Relaxed structures from a DFT study of a neutral As atom on Si's site in clean Si(001)-2×1

They can include metastable forms and reference structures, such as a clean host or a free molecule. Learned potentials proposed many of the starting structures, and made any amorphous part.

A slab (AsH32Si223, net moment 1 μB), relaxed in r2SCAN+rVV10 with the first 64 atoms held:
256
Lattice="15.3748 0 0 0 15.3748 0 0 0 32.5" pbc="T T F"
H 1.133 1.922 6
H 2.711 1.922 6
H 4.977 1.922 6
H 6.554 1.922 6
H 8.82 1.922 6
H 10.398 1.922 6
H 12.664 1.922 6
H 14.242 1.922 6
H 1.133 5.766 6
H 2.711 5.766 6
H 4.977 5.766 6
H 6.554 5.766 6
H 8.82 5.766 6
H 10.398 5.766 6
H 12.664 5.766 6
H 14.242 5.766 6
H 1.133 9.609 6
H 2.711 9.609 6
H 4.977 9.609 6
H 6.554 9.609 6
H 8.82 9.609 6
H 10.398 9.609 6
H 12.664 9.609 6
H 14.242 9.609 6
H 1.133 13.453 6
H 2.711 13.453 6
H 4.977 13.453 6
H 6.554 13.453 6
H 8.82 13.453 6
H 10.398 13.453 6
H 12.664 13.453 6
H 14.242 13.453 6
Si 0 1.922 6.968
Si 3.844 1.922 6.968
Si 7.687 1.922 6.968
Si 11.531 1.922 6.968
Si 0 5.766 6.968
Si 3.844 5.766 6.968
Si 7.687 5.766 6.968
Si 11.531 5.766 6.968
Si 0 9.609 6.968
Si 3.844 9.609 6.968
Si 7.687 9.609 6.968
Si 11.531 9.609 6.968
Si 0 13.453 6.968
Si 3.844 13.453 6.968
Si 7.687 13.453 6.968
Si 11.531 13.453 6.968
Si 0 0 8.327
Si 3.844 0 8.327
Si 7.687 0 8.327
Si 11.531 0 8.327
Si 0 3.844 8.327
Si 3.844 3.844 8.327
Si 7.687 3.844 8.327
Si 11.531 3.844 8.327
Si 0 7.687 8.327
Si 3.844 7.687 8.327
Si 7.687 7.687 8.327
Si 11.531 7.687 8.327
Si 0 11.531 8.327
Si 3.844 11.531 8.327
Si 7.687 11.531 8.327
Si 11.531 11.531 8.327
Si 1.922 0 9.68
Si 5.766 0 9.688
Si 9.61 0 9.68
Si 13.453 0 9.688
Si 1.922 3.844 9.681
Si 5.765 3.844 9.688
Si 9.609 3.844 9.681
Si 13.453 3.844 9.688
Si 1.922 7.687 9.68
Si 5.766 7.687 9.688
Si 9.61 7.687 9.681
Si 13.453 7.687 9.688
Si 1.922 11.531 9.681
Si 5.765 11.531 9.688
Si 9.609 11.531 9.68
Si 13.453 11.531 9.688
Si 1.922 1.921 11.035
Si 5.766 1.922 11.049
Si 9.609 1.922 11.036
Si 13.453 1.921 11.05
Si 1.922 5.766 11.036
Si 9.609 5.765 11.036
Si 13.453 5.766 11.05
Si 1.922 9.609 11.036
Si 5.765 9.609 11.05
Si 9.609 9.609 11.036
Si 13.453 9.609 11.05
Si 1.922 13.454 11.035
Si 5.766 13.453 11.05
Si 9.609 13.453 11.035
Si 13.453 13.453 11.05
Si 5.765 5.765 11.05
Si 0.009 1.92 12.401
Si 3.835 1.921 12.401
Si 7.696 1.921 12.401
Si 11.523 1.922 12.401
Si 0.009 5.765 12.401
Si 3.835 5.765 12.402
Si 7.695 5.765 12.402
Si 11.522 5.765 12.401
Si 0.008 9.609 12.401
Si 3.835 9.61 12.402
Si 7.695 9.609 12.402
Si 11.523 9.61 12.401
Si 0.009 13.454 12.401
Si 3.835 13.454 12.401
Si 7.696 13.453 12.401
Si 11.523 13.453 12.401
Si 0.011 0 13.762
Si 3.829 0 13.761
Si 7.697 0 13.762
Si 11.514 0 13.76
Si 0.017 3.842 13.759
Si 3.834 3.843 13.76
Si 7.704 3.843 13.759
Si 11.522 3.843 13.761
Si 0.009 7.687 13.761
Si 3.827 7.688 13.761
Si 7.695 7.687 13.761
Si 11.513 7.688 13.759
Si 0.017 11.532 13.759
Si 3.834 11.533 13.76
Si 7.704 11.531 13.759
Si 11.522 11.532 13.761
Si 1.92 0 15.148
Si 5.762 0 15.096
Si 9.605 0 15.147
Si 13.449 0 15.092
Si 1.925 3.843 15.146
Si 5.77 3.842 15.091
Si 9.613 3.842 15.146
Si 13.459 3.842 15.091
Si 1.917 7.688 15.147
Si 5.76 7.687 15.094
Si 9.604 7.687 15.146
Si 13.447 7.687 15.091
Si 1.925 11.532 15.146
Si 5.77 11.533 15.091
Si 9.613 11.532 15.146
Si 13.459 11.533 15.091
Si 5.767 1.923 16.443
Si 13.454 1.921 16.441
Si 5.763 5.763 16.439
Si 13.453 5.764 16.437
Si 5.763 9.612 16.439
Si 13.453 9.611 16.437
Si 5.767 13.452 16.443
Si 13.454 13.454 16.44
Si 1.924 1.922 16.519
Si 9.609 1.922 16.518
Si 1.921 5.764 16.516
Si 9.607 5.764 16.515
Si 1.921 9.611 16.516
Si 9.607 9.611 16.515
Si 1.924 13.453 16.519
Si 9.609 13.453 16.518
Si 3.886 1.924 17.841
Si 7.649 1.923 17.842
Si 11.572 1.92 17.837
Si 15.336 1.919 17.838
Si 3.882 5.763 17.837
Si 7.645 5.763 17.835
Si 11.571 5.76 17.832
Si 15.333 5.765 17.836
Si 3.882 9.611 17.837
Si 7.645 9.613 17.836
Si 11.571 9.614 17.832
Si 15.333 9.61 17.837
Si 3.886 13.45 17.841
Si 7.649 13.452 17.842
Si 11.572 13.454 17.837
Si 15.336 13.456 17.838
Si 3.927 0 19.195
Si 7.653 0 19.2
Si 11.613 0 19.197
Si 15.339 0 19.202
Si 3.884 3.846 19.204
Si 7.609 3.845 19.202
Si 11.564 3.841 19.197
Si 15.293 3.842 19.193
Si 3.924 7.687 19.19
Si 7.643 7.688 19.187
Si 11.614 7.687 19.179
Si 15.342 7.688 19.196
Si 3.884 11.529 19.204
Si 7.609 11.53 19.202
Si 11.564 11.534 19.197
Si 15.293 11.534 19.193
Si 1.953 0 20.434
Si 9.639 0 20.436
Si 1.892 3.844 20.432
Si 9.584 3.842 20.445
Si 1.954 7.687 20.433
Si 9.637 7.687 20.406
Si 1.892 11.531 20.432
Si 9.584 11.533 20.445
Si 5.793 0 20.672
Si 13.478 0 20.677
Si 13.424 3.837 20.667
Si 5.743 3.85 20.683
Si 5.786 7.688 20.667
Si 13.476 7.688 20.66
Si 5.743 11.525 20.683
Si 13.424 11.538 20.667
Si 9.581 5.781 21.743
Si 9.581 9.594 21.743
Si 1.919 1.923 21.766
Si 9.606 1.917 21.776
Si 1.923 5.765 21.767
Si 1.923 9.61 21.766
Si 1.919 13.452 21.766
Si 9.606 13.457 21.776
Si 5.761 1.921 22.076
Si 13.446 1.922 22.082
Si 5.775 5.777 22.085
Si 13.465 5.766 22.059
Si 5.775 9.597 22.085
Si 13.464 9.61 22.058
Si 5.761 13.454 22.076
Si 13.446 13.453 22.083
Si 3.728 1.817 23.314
Si 11.413 1.803 23.328
Si 0.109 2.029 23.314
Si 7.789 2.027 23.318
Si 0.113 5.655 23.314
Si 7.833 5.753 23.288
Si 11.412 5.792 23.262
Si 3.735 5.875 23.314
Si 3.735 9.502 23.313
Si 7.833 9.621 23.289
Si 11.412 9.584 23.262
Si 0.113 9.718 23.313
Si 0.109 13.344 23.314
Si 7.789 13.346 23.318
Si 3.728 13.561 23.314
Si 11.413 13.573 23.328
Si 2.849 3.847 24.05
Si 10.487 3.81 24.05
Si 0.989 7.686 24.048
Si 2.85 11.53 24.049
Si 10.485 11.566 24.049
Si 0.989 -0.001 24.051
Si 8.677 -0.001 24.068
Si 10.636 7.688 24.41
Si 8.276 3.889 24.713
As 8.236 7.687 24.699
Si 8.275 11.485 24.715
Si 3.209 0.001 24.77
Si 10.899 0.001 24.789
Si 0.627 3.842 24.774
Si 3.207 7.689 24.767
Si 0.627 11.531 24.773

A slab (AsH32Si223, net moment 1 μB), relaxed in r2SCAN+rVV10 with the first 64 atoms held:
256
Lattice="15.3748 0 0 0 15.3748 0 0 0 32.5" pbc="T T F"
H 1.133 1.922 6
H 2.711 1.922 6
H 4.977 1.922 6
H 6.554 1.922 6
H 8.82 1.922 6
H 10.398 1.922 6
H 12.664 1.922 6
H 14.242 1.922 6
H 1.133 5.766 6
H 2.711 5.766 6
H 4.977 5.766 6
H 6.554 5.766 6
H 8.82 5.766 6
H 10.398 5.766 6
H 12.664 5.766 6
H 14.242 5.766 6
H 1.133 9.609 6
H 2.711 9.609 6
H 4.977 9.609 6
H 6.554 9.609 6
H 8.82 9.609 6
H 10.398 9.609 6
H 12.664 9.609 6
H 14.242 9.609 6
H 1.133 13.453 6
H 2.711 13.453 6
H 4.977 13.453 6
H 6.554 13.453 6
H 8.82 13.453 6
H 10.398 13.453 6
H 12.664 13.453 6
H 14.242 13.453 6
Si 0 1.922 6.968
Si 3.844 1.922 6.968
Si 7.687 1.922 6.968
Si 11.531 1.922 6.968
Si 0 5.766 6.968
Si 3.844 5.766 6.968
Si 7.687 5.766 6.968
Si 11.531 5.766 6.968
Si 0 9.609 6.968
Si 3.844 9.609 6.968
Si 7.687 9.609 6.968
Si 11.531 9.609 6.968
Si 0 13.453 6.968
Si 3.844 13.453 6.968
Si 7.687 13.453 6.968
Si 11.531 13.453 6.968
Si 0 0 8.327
Si 3.844 0 8.327
Si 7.687 0 8.327
Si 11.531 0 8.327
Si 0 3.844 8.327
Si 3.844 3.844 8.327
Si 7.687 3.844 8.327
Si 11.531 3.844 8.327
Si 0 7.687 8.327
Si 3.844 7.687 8.327
Si 7.687 7.687 8.327
Si 11.531 7.687 8.327
Si 0 11.531 8.327
Si 3.844 11.531 8.327
Si 7.687 11.531 8.327
Si 11.531 11.531 8.327
Si 1.922 0 9.68
Si 5.765 0 9.688
Si 9.609 0 9.68
Si 13.453 0 9.688
Si 1.922 3.844 9.681
Si 5.766 3.844 9.688
Si 9.61 3.844 9.681
Si 13.453 3.844 9.688
Si 1.922 7.687 9.68
Si 5.765 7.687 9.688
Si 9.609 7.687 9.68
Si 13.453 7.687 9.688
Si 1.922 11.531 9.681
Si 5.766 11.531 9.688
Si 9.61 11.531 9.681
Si 13.453 11.531 9.688
Si 1.922 1.921 11.035
Si 5.765 1.922 11.05
Si 9.609 1.922 11.036
Si 13.453 1.922 11.05
Si 1.922 5.766 11.036
Si 5.766 5.766 11.05
Si 9.609 5.766 11.036
Si 13.453 5.766 11.05
Si 1.922 9.609 11.036
Si 5.766 9.609 11.05
Si 9.61 9.609 11.036
Si 13.453 9.609 11.05
Si 1.922 13.453 11.035
Si 5.765 13.453 11.05
Si 9.609 13.453 11.036
Si 13.453 13.453 11.049
Si 0.008 1.921 12.401
Si 3.835 1.922 12.401
Si 7.696 1.921 12.401
Si 11.523 1.921 12.401
Si 0.008 5.765 12.402
Si 3.835 5.766 12.401
Si 7.696 5.765 12.401
Si 11.523 5.766 12.401
Si 0.008 9.609 12.402
Si 3.835 9.609 12.401
Si 7.696 9.609 12.401
Si 11.523 9.609 12.401
Si 0.008 13.454 12.401
Si 3.835 13.454 12.401
Si 7.696 13.453 12.401
Si 11.523 13.454 12.401
Si 0.015 0 13.762
Si 3.833 0 13.761
Si 7.704 0 13.76
Si 11.522 0 13.762
Si 0.01 3.842 13.76
Si 3.827 3.844 13.759
Si 7.697 3.843 13.76
Si 11.515 3.844 13.759
Si 0.016 7.687 13.761
Si 3.834 7.688 13.761
Si 7.705 7.687 13.76
Si 11.523 7.688 13.761
Si 0.01 11.532 13.76
Si 3.827 11.532 13.759
Si 7.697 11.531 13.761
Si 11.515 11.532 13.759
Si 1.925 0 15.147
Si 5.769 0 15.091
Si 9.613 0 15.147
Si 13.456 0 15.096
Si 1.918 3.843 15.146
Si 5.76 3.843 15.091
Si 9.606 3.843 15.146
Si 13.449 3.842 15.09
Si 1.926 7.687 15.147
Si 5.771 7.688 15.091
Si 9.615 7.687 15.147
Si 13.458 7.687 15.095
Si 1.918 11.532 15.146
Si 5.76 11.532 15.091
Si 9.606 11.532 15.146
Si 13.449 11.533 15.091
Si 5.764 1.921 16.439
Si 13.451 1.923 16.443
Si 5.767 5.766 16.439
Si 13.455 5.762 16.439
Si 5.767 9.61 16.439
Si 13.455 9.613 16.439
Si 5.764 13.454 16.439
Si 13.451 13.452 16.443
Si 1.921 1.922 16.518
Si 9.609 1.922 16.517
Si 1.921 5.764 16.516
Si 9.612 5.764 16.516
Si 1.921 9.611 16.516
Si 9.612 9.61 16.516
Si 1.92 13.453 16.518
Si 9.609 13.453 16.517
Si 3.883 1.92 17.837
Si 7.645 1.921 17.835
Si 11.568 1.923 17.842
Si 15.334 1.924 17.839
Si 3.884 5.765 17.835
Si 7.65 5.764 17.835
Si 11.575 5.759 17.836
Si 15.336 5.764 17.839
Si 3.884 9.61 17.835
Si 7.65 9.612 17.835
Si 11.575 9.614 17.836
Si 15.335 9.611 17.839
Si 3.883 13.454 17.838
Si 7.646 13.454 17.835
Si 11.569 13.451 17.842
Si 15.334 13.452 17.84
Si 3.877 0 19.2
Si 7.603 0 19.193
Si 11.563 0 19.199
Si 15.29 0.001 19.195
Si 3.927 3.843 19.193
Si 7.653 3.842 19.195
Si 11.608 3.843 19.206
Si 15.337 3.844 19.202
Si 3.877 7.688 19.192
Si 7.613 7.688 19.189
Si 11.582 7.686 19.182
Si 15.293 7.687 19.195
Si 3.926 11.531 19.195
Si 7.653 11.533 19.196
Si 11.608 11.531 19.205
Si 15.337 11.531 19.202
Si 1.889 0.001 20.434
Si 9.575 -0.001 20.433
Si 1.953 3.844 20.432
Si 9.63 3.837 20.447
Si 1.893 7.689 20.432
Si 9.598 7.686 20.41
Si 1.953 11.532 20.433
Si 9.63 11.536 20.446
Si 13.423 0.001 20.672
Si 5.797 3.841 20.668
Si 13.479 3.844 20.68
Si 5.74 7.688 20.658
Si 13.428 7.686 20.672
Si 5.796 11.533 20.67
Si 13.479 11.531 20.68
Si 5.737 15.373 20.673
Si 9.638 5.776 21.745
Si 9.643 9.597 21.743
Si 1.922 1.924 21.767
Si 9.601 1.913 21.774
Si 1.925 5.766 21.764
Si 1.925 9.61 21.767
Si 1.921 13.454 21.767
Si 9.601 13.46 21.774
Si 5.768 1.922 22.075
Si 13.454 1.919 22.081
Si 5.761 5.772 22.062
Si 13.451 5.768 22.081
Si 5.761 9.604 22.066
Si 13.452 9.604 22.079
Si 5.767 13.451 22.078
Si 13.453 13.458 22.077
Si 7.822 5.841 23.249
Si 7.827 9.531 23.247
Si 0.115 1.816 23.318
Si 7.794 1.807 23.323
Si 3.735 2.032 23.31
Si 11.416 2.012 23.313
Si 3.736 5.662 23.31
Si 11.402 5.686 23.296
Si 0.116 5.872 23.312
Si 0.113 9.5 23.312
Si 3.734 9.72 23.317
Si 11.405 9.685 23.295
Si 3.732 13.346 23.312
Si 11.417 13.363 23.311
Si 0.112 13.562 23.316
Si 7.795 13.564 23.325
Si 2.859 0.003 24.049
Si 1.004 3.845 24.048
Si 0.989 11.53 24.049
Si 8.707 11.544 24.048
Si 10.515 0 24.06
Si 8.693 3.828 24.05
Si 2.854 7.69 24.05
Si 10.756 7.686 24.322
Si 10.904 3.849 24.722
As 8.356 7.686 24.717
Si 10.917 11.525 24.723
Si 0.639 0 24.771
Si 8.295 -0.001 24.793
Si 3.228 3.847 24.77
Si 0.635 7.686 24.769
Si 3.21 11.535 24.772

A slab (AsH32Si223, net moment 1 μB), relaxed in r2SCAN+rVV10 with the first 64 atoms held:
256
Lattice="15.3748 0 0 0 15.3748 0 0 0 32.5" pbc="T T F"
H 1.133 1.922 6
H 2.711 1.922 6
H 4.977 1.922 6
H 6.554 1.922 6
H 8.82 1.922 6
H 10.398 1.922 6
H 12.664 1.922 6
H 14.242 1.922 6
H 1.133 5.766 6
H 2.711 5.766 6
H 4.977 5.766 6
H 6.554 5.766 6
H 8.82 5.766 6
H 10.398 5.766 6
H 12.664 5.766 6
H 14.242 5.766 6
H 1.133 9.609 6
H 2.711 9.609 6
H 4.977 9.609 6
H 6.554 9.609 6
H 8.82 9.609 6
H 10.398 9.609 6
H 12.664 9.609 6
H 14.242 9.609 6
H 1.133 13.453 6
H 2.711 13.453 6
H 4.977 13.453 6
H 6.554 13.453 6
H 8.82 13.453 6
H 10.398 13.453 6
H 12.664 13.453 6
H 14.242 13.453 6
Si 0 1.922 6.968
Si 3.844 1.922 6.968
Si 7.687 1.922 6.968
Si 11.531 1.922 6.968
Si 0 5.766 6.968
Si 3.844 5.766 6.968
Si 7.687 5.766 6.968
Si 11.531 5.766 6.968
Si 0 9.609 6.968
Si 3.844 9.609 6.968
Si 7.687 9.609 6.968
Si 11.531 9.609 6.968
Si 0 13.453 6.968
Si 3.844 13.453 6.968
Si 7.687 13.453 6.968
Si 11.531 13.453 6.968
Si 0 0 8.327
Si 3.844 0 8.327
Si 7.687 0 8.327
Si 11.531 0 8.327
Si 0 3.844 8.327
Si 3.844 3.844 8.327
Si 7.687 3.844 8.327
Si 11.531 3.844 8.327
Si 0 7.687 8.327
Si 3.844 7.687 8.327
Si 7.687 7.687 8.327
Si 11.531 7.687 8.327
Si 0 11.531 8.327
Si 3.844 11.531 8.327
Si 7.687 11.531 8.327
Si 11.531 11.531 8.327
Si 1.922 0 9.681
Si 5.766 0 9.688
Si 9.61 0 9.68
Si 13.453 0 9.688
Si 1.921 3.843 9.681
Si 5.766 3.844 9.688
Si 9.609 3.844 9.681
Si 13.453 3.844 9.688
Si 1.922 7.687 9.681
Si 5.766 7.687 9.688
Si 9.61 7.687 9.68
Si 13.453 7.687 9.688
Si 1.921 11.531 9.681
Si 5.766 11.531 9.688
Si 9.609 11.531 9.68
Si 13.453 11.531 9.688
Si 1.921 1.922 11.036
Si 5.766 1.922 11.05
Si 9.61 1.922 11.036
Si 13.453 1.922 11.049
Si 1.921 5.765 11.036
Si 5.766 5.765 11.05
Si 9.61 5.766 11.036
Si 13.453 5.766 11.049
Si 1.921 9.609 11.036
Si 5.766 9.609 11.049
Si 9.61 9.609 11.035
Si 13.453 9.609 11.049
Si 1.921 13.453 11.036
Si 5.766 13.453 11.049
Si 9.61 13.453 11.035
Si 13.453 13.453 11.049
Si 0.007 1.921 12.402
Si 3.836 1.922 12.401
Si 7.696 1.921 12.401
Si 11.523 1.922 12.401
Si 0.007 5.765 12.402
Si 3.835 5.765 12.401
Si 7.696 5.766 12.401
Si 11.523 5.765 12.401
Si 0.007 9.609 12.402
Si 3.836 9.61 12.401
Si 7.696 9.609 12.401
Si 11.523 9.61 12.401
Si 0.007 13.453 12.401
Si 3.835 13.453 12.4
Si 7.697 13.453 12.401
Si 11.524 13.453 12.401
Si 0.008 -0.001 13.761
Si 3.829 0 13.76
Si 7.698 -0.001 13.761
Si 11.516 0 13.76
Si 0.014 3.843 13.761
Si 3.835 3.844 13.76
Si 7.706 3.843 13.759
Si 11.523 3.844 13.761
Si 0.008 7.687 13.761
Si 3.828 7.688 13.759
Si 7.697 7.688 13.76
Si 11.515 7.688 13.76
Si 0.013 11.531 13.761
Si 3.834 11.532 13.76
Si 7.705 11.531 13.759
Si 11.522 11.532 13.761
Si 1.918 0 15.144
Si 5.762 -0.001 15.093
Si 9.607 -0.001 15.147
Si 1.925 3.843 15.144
Si 5.772 3.842 15.091
Si 9.615 3.842 15.146
Si 13.457 3.843 15.096
Si 1.917 7.688 15.144
Si 5.761 7.689 15.092
Si 9.606 7.688 15.146
Si 13.447 7.687 15.094
Si 1.924 11.533 15.143
Si 5.771 11.534 15.09
Si 9.614 11.533 15.146
Si 13.455 11.53 15.097
Si 13.447 15.373 15.095
Si 5.769 1.922 16.44
Si 13.454 1.919 16.444
Si 5.768 5.765 16.437
Si 13.451 5.766 16.443
Si 5.765 9.613 16.437
Si 13.448 9.607 16.446
Si 5.768 13.453 16.442
Si 13.449 13.452 16.446
Si 1.923 1.921 16.514
Si 9.613 1.92 16.517
Si 1.921 5.766 16.513
Si 9.612 5.765 16.515
Si 1.918 9.612 16.511
Si 9.61 9.611 16.515
Si 1.921 13.454 16.514
Si 9.61 13.453 16.519
Si 3.885 1.922 17.833
Si 7.653 1.916 17.837
Si 11.573 1.914 17.842
Si 15.339 1.919 17.838
Si 3.884 5.766 17.83
Si 7.651 5.765 17.834
Si 11.569 5.765 17.842
Si 15.336 5.765 17.837
Si 3.879 9.62 17.828
Si 7.648 9.617 17.833
Si 11.566 9.608 17.845
Si 15.334 9.609 17.837
Si 3.882 13.456 17.833
Si 7.651 13.455 17.841
Si 11.567 13.45 17.847
Si 15.335 13.452 17.838
Si 3.931 0.001 19.192
Si 7.661 0 19.203
Si 3.879 3.846 19.19
Si 7.619 3.841 19.19
Si 11.575 3.839 19.195
Si 15.299 3.842 19.193
Si 3.915 7.695 19.176
Si 7.653 7.691 19.184
Si 11.6 7.685 19.207
Si 15.335 7.687 19.196
Si 3.873 11.537 19.195
Si 7.609 11.533 19.2
Si 11.558 11.527 19.207
Si 15.288 11.53 19.196
Si 11.606 15.371 19.209
Si 15.342 15.372 19.199
Si 1.957 0 20.43
Si 1.899 3.844 20.434
Si 9.592 3.81 20.436
Si 1.95 7.692 20.427
Si 1.887 11.536 20.435
Si 9.618 7.697 20.451
Si 9.576 11.53 20.452
Si 9.636 15.367 20.46
Si 5.788 7.717 20.64
Si 5.798 0.003 20.667
Si 5.746 3.826 20.656
Si 13.433 3.835 20.67
Si 13.478 7.686 20.674
Si 5.732 11.546 20.664
Si 13.422 11.528 20.676
Si 13.485 15.369 20.675
Si 9.676 5.742 21.722
Si 1.931 1.92 21.763
Si 9.627 1.911 21.794
Si 1.933 5.772 21.76
Si 1.915 9.611 21.762
Si 9.599 9.611 21.792
Si 9.607 13.445 21.786
Si 1.922 13.457 21.77
Si 5.712 5.784 22.002
Si 5.776 1.918 22.077
Si 13.463 1.916 22.075
Si 13.463 5.758 22.065
Si 5.747 9.622 22.059
Si 13.447 9.606 22.078
Si 13.451 13.447 22.08
Si 5.769 13.462 22.075
As 7.811 5.712 23.247
Si 3.742 1.811 23.307
Si 11.439 1.803 23.32
Si 0.124 2.023 23.308
Si 7.807 2.037 23.309
Si 0.123 5.658 23.31
Si 11.426 5.835 23.303
Si 3.736 5.885 23.325
Si 3.724 9.507 23.305
Si 11.413 9.509 23.322
Si 0.109 9.712 23.315
Si 7.759 9.772 23.31
Si 0.112 13.346 23.317
Si 7.796 13.367 23.317
Si 11.419 13.544 23.319
Si 3.737 13.568 23.31
Si 8.683 0.016 24.034
Si 2.867 3.841 24.042
Si 8.721 7.785 23.969
Si 2.856 11.54 24.044
Si 10.528 11.531 24.046
Si 10.582 3.816 24.073
Si 1.003 7.687 24.05
Si 1.005 15.37 24.053
Si 3.228 0.003 24.775
Si 0.647 3.841 24.761
Si 8.33 3.841 24.81
Si 3.225 7.701 24.781
Si 10.898 7.661 24.754
Si 0.637 11.529 24.766
Si 8.307 11.556 24.783
Si 10.895 15.364 24.759
